Relaxed structures from a DFT study of cyclo[C(C)CHCHCHCHCH] adsorbed on Mo(110)

They can include metastable forms and reference structures, such as a clean host or a free molecule. Learned potentials proposed many of the starting structures, and made any amorphous part.

A slab (C7H5Mo64), relaxed in rev-vdW-DF2 with the first 32 atoms held:
76
Lattice="10.9074 0 0 -3.6358 10.2836 0 0 0 22.5" pbc="T T F"
Mo 0 0 6
Mo 2.727 0 6
Mo 5.454 0 6
Mo 8.181 0 6
Mo -0.909 2.571 6
Mo 1.818 2.571 6
Mo 4.545 2.571 6
Mo 7.272 2.571 6
Mo -1.818 5.142 6
Mo 0.909 5.142 6
Mo 3.636 5.142 6
Mo 6.363 5.142 6
Mo -2.727 7.713 6
Mo 0 7.713 6
Mo 2.727 7.713 6
Mo 5.454 7.713 6
Mo 0.909 1.285 8.226
Mo 3.636 1.285 8.226
Mo 6.363 1.285 8.226
Mo 9.089 1.285 8.226
Mo 0 3.856 8.226
Mo 2.727 3.856 8.226
Mo 5.454 3.856 8.226
Mo 8.181 3.856 8.226
Mo -0.909 6.427 8.226
Mo 1.818 6.427 8.226
Mo 4.545 6.427 8.226
Mo 7.272 6.427 8.226
Mo -1.818 8.998 8.226
Mo 0.909 8.998 8.226
Mo 3.636 8.998 8.226
Mo 6.363 8.998 8.226
Mo 4.517 2.547 10.45
Mo 0.909 5.142 10.446
Mo -1.812 5.162 10.444
Mo 6.406 5.162 10.437
Mo -0.92 10.251 10.441
Mo 5.439 0.003 10.494
Mo 1.818 2.552 10.472
Mo 7.269 2.572 10.468
Mo 9.984 2.583 10.467
Mo 3.649 5.138 10.466
Mo -2.717 7.723 10.455
Mo 0.003 7.715 10.473
Mo 2.732 7.715 10.455
Mo 5.471 7.71 10.475
Mo -3.635 10.28 10.461
Mo 4.543 10.277 10.452
Mo 6.478 1.231 12.626
Mo 9.117 1.24 12.597
Mo 0.928 1.281 12.593
Mo 5.466 3.826 12.554
Mo -0.033 3.86 12.604
Mo -0.88 6.421 12.593
Mo 1.833 6.409 12.608
Mo 4.468 6.426 12.622
Mo -1.8 9.018 12.597
Mo 0.909 9.047 12.616
Mo 3.649 8.974 12.625
Mo 6.351 8.988 12.6
Mo 3.673 1.356 12.742
Mo 2.63 3.885 12.663
Mo 7.276 6.352 12.689
Mo 8.238 3.846 12.774
C 4.04 3.003 13.987
C 6.457 3.002 14.597
C 5.244 5.141 14.582
C 5.162 3.676 14.652
H 6.423 1.907 14.813
H 4.287 5.673 14.788
C 6.482 5.873 14.849
C 7.716 3.685 14.912
C 7.711 5.136 14.932
H 8.575 5.628 15.382
H 6.416 6.833 15.367
H 8.484 3.157 15.481

A slab (C7H5Mo64), relaxed in rev-vdW-DF2 with the first 32 atoms held:
76
Lattice="10.9074 0 0 -3.6358 10.2836 0 0 0 22.5" pbc="T T F"
Mo 0 0 6
Mo 2.727 0 6
Mo 5.454 0 6
Mo 8.181 0 6
Mo -0.909 2.571 6
Mo 1.818 2.571 6
Mo 4.545 2.571 6
Mo 7.272 2.571 6
Mo -1.818 5.142 6
Mo 0.909 5.142 6
Mo 3.636 5.142 6
Mo 6.363 5.142 6
Mo -2.727 7.713 6
Mo 0 7.713 6
Mo 2.727 7.713 6
Mo 5.454 7.713 6
Mo 0.909 1.285 8.226
Mo 3.636 1.285 8.226
Mo 6.363 1.285 8.226
Mo 9.089 1.285 8.226
Mo 0 3.856 8.226
Mo 2.727 3.856 8.226
Mo 5.454 3.856 8.226
Mo 8.181 3.856 8.226
Mo -0.909 6.427 8.226
Mo 1.818 6.427 8.226
Mo 4.545 6.427 8.226
Mo 7.272 6.427 8.226
Mo -1.818 8.998 8.226
Mo 0.909 8.998 8.226
Mo 3.636 8.998 8.226
Mo 6.363 8.998 8.226
Mo 1.813 2.523 10.437
Mo 3.649 5.176 10.45
Mo 0 7.713 10.446
Mo 5.481 7.734 10.441
Mo -0.926 10.272 10.444
Mo 5.438 0.009 10.467
Mo 8.185 0 10.461
Mo -0.9 2.556 10.476
Mo 4.543 2.573 10.468
Mo 7.278 2.574 10.452
Mo 0.918 5.13 10.466
Mo 9.089 5.136 10.455
Mo 6.356 5.155 10.494
Mo 2.745 7.719 10.472
Mo 8.18 7.709 10.473
Mo 7.266 10.271 10.456
Mo 6.416 1.275 12.597
Mo 9.096 1.298 12.6
Mo 5.544 3.765 12.626
Mo -0.025 3.929 12.622
Mo 2.759 3.854 12.553
Mo 8.209 3.852 12.625
Mo -0.886 6.42 12.608
Mo 7.226 6.411 12.616
Mo -1.802 8.973 12.593
Mo 0.895 9.028 12.604
Mo 3.647 8.98 12.593
Mo 6.35 8.974 12.598
Mo 0.983 1.307 12.693
Mo 4.491 6.368 12.743
Mo 1.758 6.508 12.664
Mo 3.667 1.236 12.771
C 3.059 5.471 13.987
C 3.871 3.194 14.594
C 1.449 3.618 14.584
C 2.801 4.187 14.651
H 4.891 3.594 14.808
H 0.626 4.341 14.79
C 2.284 1.297 14.937
C 3.651 1.779 14.91
C 1.176 2.207 14.856
H 2.11 0.317 15.386
H 0.251 1.946 15.375
H 4.411 1.233 15.473

A slab (C7H5Mo64), relaxed in rev-vdW-DF2 with the first 32 atoms held:
76
Lattice="10.9074 0 0 -3.6358 10.2836 0 0 0 22.5" pbc="T T F"
Mo 0 0 6
Mo 2.727 0 6
Mo 5.454 0 6
Mo 8.181 0 6
Mo -0.909 2.571 6
Mo 1.818 2.571 6
Mo 4.545 2.571 6
Mo 7.272 2.571 6
Mo -1.818 5.142 6
Mo 0.909 5.142 6
Mo 3.636 5.142 6
Mo 6.363 5.142 6
Mo -2.727 7.713 6
Mo 0 7.713 6
Mo 2.727 7.713 6
Mo 5.454 7.713 6
Mo 0.909 1.285 8.226
Mo 3.636 1.285 8.226
Mo 6.363 1.285 8.226
Mo 9.089 1.285 8.226
Mo 0 3.856 8.226
Mo 2.727 3.856 8.226
Mo 5.454 3.856 8.226
Mo 8.181 3.856 8.226
Mo -0.909 6.427 8.226
Mo 1.818 6.427 8.226
Mo 4.545 6.427 8.226
Mo 7.272 6.427 8.226
Mo -1.818 8.998 8.226
Mo 0.909 8.998 8.226
Mo 3.636 8.998 8.226
Mo 6.363 8.998 8.226
Mo 5.494 0.018 10.427
Mo 4.545 2.578 10.443
Mo 9.064 5.11 10.427
Mo 8.198 0.002 10.456
Mo -0.906 2.563 10.473
Mo 1.823 2.569 10.462
Mo 7.268 2.574 10.471
Mo 0.882 5.138 10.451
Mo 3.626 5.148 10.46
Mo 6.344 5.152 10.468
Mo -2.721 7.704 10.475
Mo 0 7.705 10.459
Mo 2.731 7.725 10.45
Mo 5.439 7.72 10.484
Mo -3.621 10.268 10.482
Mo -0.897 10.273 10.463
Mo 0.93 1.268 12.611
Mo 3.646 1.311 12.582
Mo 6.38 1.328 12.561
Mo 9.098 1.281 12.607
Mo -0.023 3.848 12.596
Mo 2.73 3.82 12.574
Mo 5.452 3.869 12.602
Mo 8.197 3.856 12.602
Mo -0.964 6.388 12.643
Mo 7.271 6.444 12.6
Mo 6.411 9.003 12.603
Mo 0.925 9.089 12.596
Mo 1.822 6.346 12.653
Mo 4.547 6.433 12.688
Mo -1.773 9.001 12.734
Mo 3.639 9.008 12.753
C -0.281 7.931 13.945
C 1.036 7.832 14.57
C 1.627 6.515 14.843
C 3.925 7.536 14.836
C 1.918 8.999 14.754
C 3.054 6.371 14.855
C 3.335 8.85 14.976
H 1.459 9.941 15.071
H 3.464 5.435 15.244
H 4.938 7.414 15.229
H 0.993 5.742 15.278
H 3.877 9.623 15.523

A slab (C7H5Mo64), relaxed in rev-vdW-DF2 with the first 32 atoms held:
76
Lattice="10.9074 0 0 -3.6358 10.2836 0 0 0 22.5" pbc="T T F"
Mo 0 0 6
Mo 2.727 0 6
Mo 5.454 0 6
Mo 8.181 0 6
Mo -0.909 2.571 6
Mo 1.818 2.571 6
Mo 4.545 2.571 6
Mo 7.272 2.571 6
Mo -1.818 5.142 6
Mo 0.909 5.142 6
Mo 3.636 5.142 6
Mo 6.363 5.142 6
Mo -2.727 7.713 6
Mo 0 7.713 6
Mo 2.727 7.713 6
Mo 5.454 7.713 6
Mo 0.909 1.285 8.226
Mo 3.636 1.285 8.226
Mo 6.363 1.285 8.226
Mo 9.089 1.285 8.226
Mo 0 3.856 8.226
Mo 2.727 3.856 8.226
Mo 5.454 3.856 8.226
Mo 8.181 3.856 8.226
Mo -0.909 6.427 8.226
Mo 1.818 6.427 8.226
Mo 4.545 6.427 8.226
Mo 7.272 6.427 8.226
Mo -1.818 8.998 8.226
Mo 0.909 8.998 8.226
Mo 3.636 8.998 8.226
Mo 6.363 8.998 8.226
Mo -0.002 0.004 10.449
Mo 2.721 0 10.445
Mo -0.909 2.608 10.444
Mo -1.817 5.178 10.422
Mo 1.822 10.267 10.449
Mo 1.822 2.566 10.465
Mo 4.559 2.563 10.47
Mo 7.285 2.574 10.469
Mo 0.92 5.144 10.475
Mo 3.655 5.128 10.475
Mo 6.378 5.14 10.475
Mo -0.008 7.717 10.462
Mo 2.72 7.695 10.455
Mo 5.432 7.717 10.475
Mo 8.155 7.731 10.472
Mo 4.54 10.27 10.459
Mo 9.164 1.241 12.577
Mo 0.958 1.279 12.592
Mo 3.634 1.276 12.61
Mo 2.743 3.838 12.62
Mo -0.009 3.884 12.574
Mo 5.418 3.86 12.646
Mo -0.934 6.413 12.6
Mo 1.806 6.412 12.58
Mo 4.562 6.369 12.606
Mo 7.283 6.404 12.605
Mo -1.826 9.01 12.608
Mo 0.85 8.982 12.568
Mo 6.292 1.247 12.655
Mo 8.187 3.829 12.699
Mo 3.61 8.965 12.713
Mo 6.378 8.969 12.777
C 7.826 2.316 13.985
C 8.088 1.059 14.635
C 6.974 0.094 14.686
C 9.447 0.565 14.815
C 4.942 8.515 14.947
H 5.991 0.491 14.988
C 3.588 8.985 14.959
C 6.059 9.418 14.987
H 10.195 1.27 15.188
H 5.113 7.48 15.26
H 2.808 8.357 15.388
H 6.964 9.095 15.507

A slab (C7H5Mo64), relaxed in rev-vdW-DF2 with the first 32 atoms held:
76
Lattice="10.9074 0 0 -3.6358 10.2836 0 0 0 22.5" pbc="T T F"
Mo 0 0 6
Mo 2.727 0 6
Mo 5.454 0 6
Mo 8.181 0 6
Mo -0.909 2.571 6
Mo 1.818 2.571 6
Mo 4.545 2.571 6
Mo 7.272 2.571 6
Mo -1.818 5.142 6
Mo 0.909 5.142 6
Mo 3.636 5.142 6
Mo 6.363 5.142 6
Mo -2.727 7.713 6
Mo 0 7.713 6
Mo 2.727 7.713 6
Mo 5.454 7.713 6
Mo 0.909 1.285 8.226
Mo 3.636 1.285 8.226
Mo 6.363 1.285 8.226
Mo 9.089 1.285 8.226
Mo 0 3.856 8.226
Mo 2.727 3.856 8.226
Mo 5.454 3.856 8.226
Mo 8.181 3.856 8.226
Mo -0.909 6.427 8.226
Mo 1.818 6.427 8.226
Mo 4.545 6.427 8.226
Mo 7.272 6.427 8.226
Mo -1.818 8.998 8.226
Mo 0.909 8.998 8.226
Mo 3.636 8.998 8.226
Mo 6.363 8.998 8.226
Mo 9.976 2.544 10.42
Mo 4.548 2.576 10.447
Mo 0.922 5.175 10.436
Mo -2.729 7.718 10.444
Mo 2.748 7.734 10.445
Mo 2.72 0.004 10.451
Mo 5.452 0.004 10.473
Mo 10.892 0.009 10.478
Mo 7.278 2.549 10.47
Mo 1.827 2.571 10.45
Mo -1.812 5.138 10.46
Mo 6.375 5.13 10.471
Mo 3.629 5.155 10.496
Mo 0.015 7.717 10.481
Mo 5.454 7.709 10.468
Mo 4.541 10.273 10.46
Mo 0.032 3.866 12.502
Mo 0.937 1.26 12.65
Mo 3.625 1.3 12.604
Mo 6.34 1.277 12.581
Mo 2.814 3.799 12.613
Mo 5.467 3.857 12.613
Mo 4.49 6.42 12.629
Mo 7.288 6.437 12.603
Mo -0.97 6.518 12.635
Mo -1.845 9.027 12.607
Mo 0.912 8.985 12.596
Mo 3.625 8.964 12.605
Mo 6.364 8.967 12.591
Mo 9.107 1.32 12.745
Mo 8.164 3.887 12.707
Mo 1.764 6.366 12.758
C 0.376 5.408 13.986
C -0.222 4.249 14.636
C 0.522 2.992 14.658
C -0.174 1.711 14.764
C 9.228 4.164 14.858
C 9.305 1.666 14.989
C 8.585 2.91 15.028
H 1.574 3.034 14.969
H 0.4 0.85 15.135
H 8.722 5.063 15.218
H 7.563 2.894 15.413
H 8.874 0.794 15.484
